Relaxed surfaces of TiSn4O10 (P-1)

Miller indices refer to the conventional cell with roughly a = 4.8 Å, b = 5.8 Å, c = 13.6 Å, alpha = 78.7°, beta = 90.0°, gamma = 89.9°. A slab's termination, or an adsorbate's site, needn't be the most stable one. Unless it was free, the lattice is the bulk crystal's, which may come from another functional.

A (112) slab (80 O, 32 Sn and 8 Ti atoms), relaxed in r2SCAN:
120
Lattice="7.388 0 0 0.6401 14.2731 0 0 0 27.3342" pbc="T T F"
O 2.303 2.831 7.256
O 0.922 5.799 7.297
O 7.048 8.488 7.318
O 5.617 11.466 7.318
O 4.366 14.162 7.309
Ti 7.685 7.137 8.304
Ti 4.98 12.812 8.308
Sn 2.997 1.402 8.448
Sn 1.643 4.283 8.438
O 3.544 5.176 8.438
O 0.833 10.867 8.434
O 1.095 0.505 8.472
O 4.884 2.32 8.475
O 7.138 3.372 8.486
O 5.821 6.263 8.493
O 2.169 8.013 8.513
O 4.447 9.087 8.468
Sn 6.336 9.977 8.499
O 3.113 11.941 8.492
O 6.849 13.691 8.507
Sn 6.663 1.387 8.776
Sn 5.357 4.303 8.811
Sn 3.991 7.126 8.814
Sn 2.637 9.98 8.808
Sn 1.292 12.819 8.819
O 0.974 5.705 9.834
O 4.296 14.256 9.848
O 2.332 2.853 9.875
O 7.019 8.543 9.858
O 5.656 11.409 9.856
O 6.67 1.406 10.762
O 5.305 4.321 10.792
O 4.005 7.086 10.796
O 2.607 10.007 10.791
O 1.316 12.784 10.8
Sn 0.961 5.696 11.842
Sn 2.328 2.871 11.891
Sn 6.998 8.548 11.861
Sn 5.656 11.394 11.86
Sn 4.277 14.231 11.855
O 1.794 0.868 12.002
O 4.167 1.972 12.012
O 0.449 3.713 11.952
O 2.873 4.87 11.973
O 6.457 6.545 12.011
O 1.471 7.679 12.038
O 5.132 9.408 11.965
O 7.561 10.55 11.97
O 3.752 12.224 12.001
O 6.157 13.377 12.013
Sn 5.994 2.861 12.108
Sn 3.305 8.547 12.106
Sn 8.001 14.238 12.112
Ti 4.653 5.706 12.16
Ti 1.958 11.377 12.155
O 5.288 4.352 13.35
O 1.315 12.737 13.344
O 6.692 1.424 13.381
O 4.019 7.058 13.351
O 2.598 10.038 13.354
O 2.274 2.929 13.99
O 0.991 5.628 13.981
O 6.958 8.608 13.983
O 5.689 11.314 13.985
O 4.285 14.242 13.953
Sn 2.976 1.428 15.222
Ti 1.631 4.289 15.179
Sn 7.672 7.119 15.228
Ti 6.324 9.96 15.174
Sn 4.982 12.805 15.226
O 1.154 0.525 15.332
O 4.82 2.289 15.321
O 7.225 3.442 15.333
O 2.118 7.987 15.296
O 4.519 9.121 15.323
O 6.809 13.694 15.322
O 3.415 5.116 15.365
O 5.845 6.258 15.369
O 0.716 10.796 15.361
O 3.14 11.953 15.382
Sn 1.26 12.795 15.443
Sn 6.7 1.435 15.479
Sn 5.321 4.272 15.474
Sn 3.978 7.118 15.473
Sn 2.628 9.97 15.492
O 2.273 2.882 16.534
O 0.981 5.659 16.544
O 6.972 8.58 16.539
O 5.671 11.345 16.543
O 4.306 14.26 16.573
O 6.68 1.41 17.487
O 5.32 4.257 17.479
O 3.958 7.123 17.476
O 2.614 9.962 17.5
O 1.257 12.813 17.459
Sn 2.297 2.848 18.515
Sn 0.952 5.686 18.526
Sn 6.985 8.54 18.521
Sn 5.619 11.363 18.523
Sn 3.673 0.006 18.558
O 4.127 1.975 18.828
O 0.476 3.725 18.842
Sn 4.641 5.689 18.835
O 1.419 7.653 18.821
O 5.155 9.403 18.841
O 3.839 12.294 18.848
O 1.853 0.888 18.862
O 2.756 4.799 18.901
O 6.53 6.579 18.867
O 7.432 10.49 18.896
Sn 1.946 11.383 18.896
O 6.093 13.346 18.86
Sn 7.98 14.264 18.886
Ti 5.997 2.854 19.026
Ti 3.292 8.529 19.031
O 6.611 1.504 20.025
O 5.36 4.2 20.016
O 3.929 7.178 20.016
O 2.667 9.867 20.037
O 1.285 12.835 20.078

A (-112) slab (80 O, 32 Sn and 8 Ti atoms), relaxed in r2SCAN:
120
Lattice="7.3961 0 0 0.6555 14.2766 0 0 0 27.4233" pbc="T T F"
O 4.702 5.704 7.246
O 3.286 8.555 7.248
O 6.126 2.882 7.292
O 2.091 11.465 7.299
O 7.953 14.223 7.268
Sn 6.712 1.41 8.447
Sn 5.355 4.277 8.438
Sn 4.038 7.152 8.406
O 2.127 6.234 8.522
Sn 2.682 9.992 8.451
Sn 1.323 12.851 8.452
O 4.759 0.59 8.609
O 1.276 2.249 8.607
O 3.486 3.285 8.59
O 7.267 5.181 8.59
O 5.925 8.117 8.575
O 0.72 9.183 8.634
O 4.627 10.857 8.61
O 6.84 11.865 8.611
O 3.223 13.812 8.616
Sn 1.686 4.25 8.821
Sn 0.331 7.172 8.838
Sn 5.043 12.857 8.83
Ti 3 1.402 8.969
Ti 6.357 10.001 8.963
O 4.695 5.702 9.876
O 3.329 8.564 9.884
O 8.021 14.259 9.899
O 6.063 2.849 9.979
O 2.026 11.444 9.988
O 2.986 1.406 10.778
O 1.721 4.289 10.807
O 0.34 7.137 10.831
O 6.334 9.994 10.77
O 5.076 12.876 10.817
Ti 6.049 2.843 11.831
Ti 2.005 11.442 11.842
Sn 7.389 -0.001 11.911
Sn 4.711 5.684 11.895
Sn 3.342 8.593 11.899
O 5.525 0.94 12.002
O 0.467 2.026 11.997
O 4.242 3.651 11.992
O 6.566 4.757 12.002
O 2.851 6.582 12.026
O 5.222 7.705 11.995
O 1.473 9.522 11.99
O 3.813 10.616 12
O 7.592 12.237 12.004
O 2.52 13.353 12
Sn 2.338 2.875 12.187
Sn 1.004 5.68 12.175
Sn 7.068 8.569 12.174
Sn 5.69 11.451 12.192
Sn 4.364 14.258 12.189
O 2.992 1.413 13.437
O 0.338 7.127 13.446
O 6.341 9.99 13.435
O 1.701 4.291 13.466
O 5.065 12.875 13.47
O 0.04 0.018 13.986
O 6.018 2.833 13.954
O 4.743 5.718 13.989
O 3.349 8.581 13.977
O 1.986 11.417 13.958
Sn 6.719 1.45 15.234
Sn 5.393 4.257 15.231
Sn 4.015 7.139 15.249
Sn 2.684 10.028 15.249
Sn 1.349 12.833 15.236
O 4.903 0.491 15.421
O 1.167 2.355 15.423
O 3.491 3.471 15.419
O 7.271 5.092 15.423
O 2.214 6.186 15.433
O 5.862 8.003 15.428
O 0.836 9.126 15.397
O 4.518 10.951 15.421
O 6.842 12.057 15.431
O 3.221 13.682 15.426
Sn 3.039 1.433 15.513
Sn 0.346 7.115 15.524
Sn 6.373 10.024 15.528
Ti 1.682 4.266 15.581
Ti 5.034 12.865 15.592
O 0.046 0.026 16.645
O 6.008 2.832 16.606
O 3.347 8.571 16.592
O 1.966 11.419 16.616
O 4.75 5.714 16.653
O 1.661 4.264 17.435
O 5.021 12.859 17.445
O 3.063 1.449 17.524
O 0.359 7.144 17.539
O 6.389 10.006 17.547
Ti 0.032 0.029 18.454
Ti 4.726 5.707 18.46
Sn 6.041 2.851 18.594
Sn 3.356 8.536 18.586
Sn 2.001 11.458 18.602
O 5.669 0.842 18.814
O 0.464 1.896 18.808
O 4.244 3.843 18.813
O 6.456 4.851 18.813
O 2.968 6.525 18.789
O 5.159 7.591 18.848
O 3.817 10.527 18.834
O 7.597 12.423 18.833
O 2.412 13.459 18.816
O 1.56 9.474 18.901
Sn 3.716 0.021 18.977
Sn 2.365 2.857 18.971
Sn 1.005 5.716 18.973
Sn 7.045 8.556 19.017
Sn 5.729 11.431 18.985
O 1.596 4.243 20.125
O 4.958 12.826 20.132
O 3.13 1.485 20.156
O 0.401 7.153 20.175
O 6.382 10.004 20.178

A (012) slab (60 O, 24 Sn and 6 Ti atoms), relaxed in r2SCAN with the first 40 atoms held:
90
Lattice="4.7322 0 0 0.0001 15.7879 0 0 0 28.3963" pbc="T T F"
O 1.468 0.005 11.565
O 1.494 3.172 11.598
O 1.408 6.323 11.564
O 1.491 9.471 11.607
O 1.407 12.606 11.583
O 3.847 1.583 12.07
O 3.846 4.825 12.111
O 3.853 7.829 12.098
O 3.848 11.114 12.106
O 3.844 14.122 12.107
Sn 0.019 3.185 13.008
Ti 0.019 6.334 13.001
Sn 0.019 9.473 13.005
Ti 0.019 12.612 13.009
Sn 0.019 15.762 13.002
O 0.924 1.575 13.94
O 0.926 4.825 13.903
O 0.923 7.832 13.904
O 0.917 11.117 13.913
O 0.925 14.122 13.9
O 3.302 3.154 14.445
O 3.363 6.34 14.428
O 3.279 9.476 14.404
O 3.363 12.623 14.446
O 3.276 15.774 14.412
Sn 2.399 4.759 15.34
Sn 2.377 1.557 15.39
Sn 2.388 7.904 15.368
Sn 2.388 11.052 15.365
Sn 2.389 14.2 15.363
O 1.475 3.163 16.285
O 1.5 6.33 16.318
O 1.414 9.481 16.284
O 1.498 12.628 16.326
O 1.414 15.764 16.303
O 3.851 1.492 16.827
O 3.853 4.741 16.79
O 3.852 7.982 16.831
O 3.86 10.987 16.818
O 3.854 14.272 16.826
O 4.17 14.207 7.199
O 4.08 1.692 7.338
O 4.119 4.671 7.329
O 4.11 7.963 7.34
O 4.089 10.933 7.325
Sn 4.731 0.016 8.282
Ti 4.559 3.177 8.261
Sn 0.035 6.318 8.328
Ti 4.553 9.459 8.269
Sn 0.002 12.606 8.277
O 1.079 1.603 9.077
O 1.082 4.709 9.103
O 1.081 7.931 9.104
O 1.068 11.02 9.087
O 1.075 14.204 9.14
O 3.392 3.178 9.727
O 3.352 6.319 9.744
O 3.39 9.471 9.744
O 3.342 12.627 9.73
O 3.369 15.77 9.765
Sn 2.385 1.585 10.617
Sn 2.379 7.885 10.648
Sn 2.373 11.058 10.638
Sn 2.379 4.757 10.651
Sn 2.39 14.186 10.679
Sn 0.025 3.132 17.722
Sn 0.026 6.346 17.728
Ti 0.014 9.486 17.723
Sn 0.027 12.629 17.722
Ti 0.015 15.768 17.727
O 0.968 1.498 18.595
O 0.979 4.737 18.625
O 0.966 7.981 18.604
O 0.965 10.986 18.598
O 0.961 14.272 18.604
O 3.463 9.484 19.188
O 3.434 12.63 19.242
O 3.464 15.78 19.193
O 3.428 3.149 19.255
O 3.43 6.327 19.262
Sn 2.334 1.563 20.096
Sn 2.311 4.737 20.139
Sn 2.337 7.912 20.099
Sn 2.333 11.042 20.094
Sn 2.333 14.22 20.097
O 1.702 12.63 21.114
O 1.712 3.138 21.153
O 1.709 6.336 21.153
O 1.807 9.478 21.194
O 1.799 15.786 21.19

A (100) slab (60 O, 24 Sn and 6 Ti atoms), relaxed in r2SCAN with the first 37 atoms held:
90
Lattice="5.6788 0 0 2.5786 13.122 0 0 0 28.4127" pbc="T T F"
O 5.519 1.868 11.595
O 3.846 4.367 11.598
O 2.071 7.089 11.596
O 5.913 9.76 11.597
O 4.253 12.265 11.589
O 2.736 1.821 12.083
O 4.903 7.073 12.144
O 3.145 9.732 12.082
O 1.013 4.459 12.169
O 7.1 12.351 12.167
Sn 3.267 7.911 13.048
Sn 2.847 0.005 13.058
Sn 1.099 2.623 13.058
Sn 5.006 5.222 13.069
Sn 7.174 10.509 13.059
O 7.261 8.674 13.948
O 1.173 0.781 13.95
O 5.128 3.401 14.035
O 3.371 6.059 13.973
O 5.537 11.311 14.034
O 4.02 0.868 14.528
O 2.36 3.373 14.52
O 6.203 6.044 14.521
O 4.427 8.766 14.519
O 2.754 11.265 14.522
Sn 0.011 0.007 15.425
Ti 3.941 2.614 15.424
Sn 2.195 5.235 15.424
Sn 6.084 7.901 15.425
Ti 4.338 10.522 15.425
O 5.525 1.871 16.327
O 3.852 4.37 16.33
O 2.076 7.092 16.328
O 5.919 9.763 16.329
O 4.258 12.268 16.321
O 2.741 1.825 16.815
O 3.151 9.735 16.814
O 2.495 1.667 7.249
O 2.916 9.569 7.233
O 6.409 4.279 7.252
O 4.701 6.937 7.261
O 6.839 12.176 7.268
Sn 2.891 0.035 8.316
Sn 1.136 2.653 8.317
Sn 5.052 5.273 8.305
Sn 3.322 7.935 8.285
Sn 7.228 10.536 8.314
O 1.074 0.718 9.147
O 3.266 5.984 9.149
O 7.166 8.604 9.13
O 5.018 3.341 9.234
O 5.429 11.238 9.236
O 3.989 0.84 9.822
O 2.316 3.358 9.812
O 6.168 6.017 9.814
O 4.392 8.734 9.812
O 2.714 11.245 9.817
Sn 0.008 0.003 10.7
Ti 3.941 2.614 10.689
Sn 2.191 5.233 10.696
Sn 6.08 7.898 10.692
Ti 4.338 10.518 10.691
O 1.006 4.462 16.902
O 4.902 7.08 16.872
O 7.094 12.345 16.893
Sn 2.848 0.016 17.787
Sn 1.112 2.627 17.794
Sn 4.994 5.236 17.783
Sn 3.27 7.911 17.795
Sn 7.185 10.502 17.789
O 1.125 0.754 18.628
O 5.084 3.385 18.742
O 3.309 6.021 18.663
O 7.222 8.638 18.651
O 5.487 11.278 18.736
O 3.901 0.752 19.343
O 6.075 5.969 19.327
O 2.592 11.199 19.343
O 2.193 3.33 19.356
O 4.332 8.63 19.358
Sn 5.676 0.001 20.11
Ti 4.094 2.722 20.182
Sn 2.199 5.246 20.155
Sn 6.106 7.913 20.164
Ti 4.493 10.625 20.178
O 5.302 1.727 21.105
O 3.665 4.217 21.114
O 5.703 9.658 21.119
O 4.035 12.121 21.1
O 1.8 6.901 21.223
